Relaxed point defects in HfZrC (Imma)

Each is one defect in a periodic cell, named by the atoms that it adds and removes. Nearby atoms may have rearranged, and its site needn't be the most stable one. Unless it was free, the lattice is the bulk crystal's, which may come from another functional.

One C vacancy (C15Hf16Zr16), relaxed in r2SCAN:
47
Lattice="-6.5775 6.623 0 6.5775 6.623 0 0 0 -9.3393" pbc="T T T"
Zr -1.567 1.656 -9.293
Zr 1.594 1.656 -9.281
Zr -1.604 8.279 -9.3
Zr 1.577 8.279 -9.302
Hf -0.02 0.071 -7.077
Hf -0.02 3.241 -7.077
Hf -0.004 6.722 -7.089
Hf -0.004 9.836 -7.089
C -1.63 8.279 -7.002
C 1.644 8.279 -7.004
C 4.919 8.279 -7.007
Hf -3.268 6.694 -6.932
Hf 3.293 6.722 -6.92
Hf 3.293 9.836 -6.92
Hf -3.268 9.864 -6.932
Zr 1.702 4.948 -4.658
Zr -4.875 4.986 -4.658
C -3.282 6.621 -4.669
C 3.283 6.627 -4.664
Zr -4.883 8.279 -4.728
Zr -1.722 8.279 -4.716
Zr 1.712 8.279 -4.706
Zr 4.892 8.279 -4.709
C -3.282 9.936 -4.669
C 3.283 9.931 -4.664
Zr -1.715 4.969 -4.639
Zr 4.862 4.966 -4.639
Hf -3.29 3.417 -2.418
Hf 3.282 3.402 -2.423
Hf -3.295 6.533 -2.423
Hf 3.288 6.518 -2.418
C -4.933 4.97 -2.335
C -1.644 4.967 -2.335
C 1.644 4.965 -2.335
C 4.933 4.967 -2.335
Hf 0.001 6.518 -2.252
Hf 0.001 10.04 -2.252
Hf 0.006 3.402 -2.246
Hf 0.006 13.156 -2.246
C -0.006 3.313 0
Zr 1.586 4.948 -0.012
Zr -1.573 4.966 -0.03
C 0.006 6.627 -0.005
C 6.571 6.621 0
C 0.006 9.931 -0.005
Zr -1.573 11.592 -0.03
Zr 1.586 11.609 -0.012
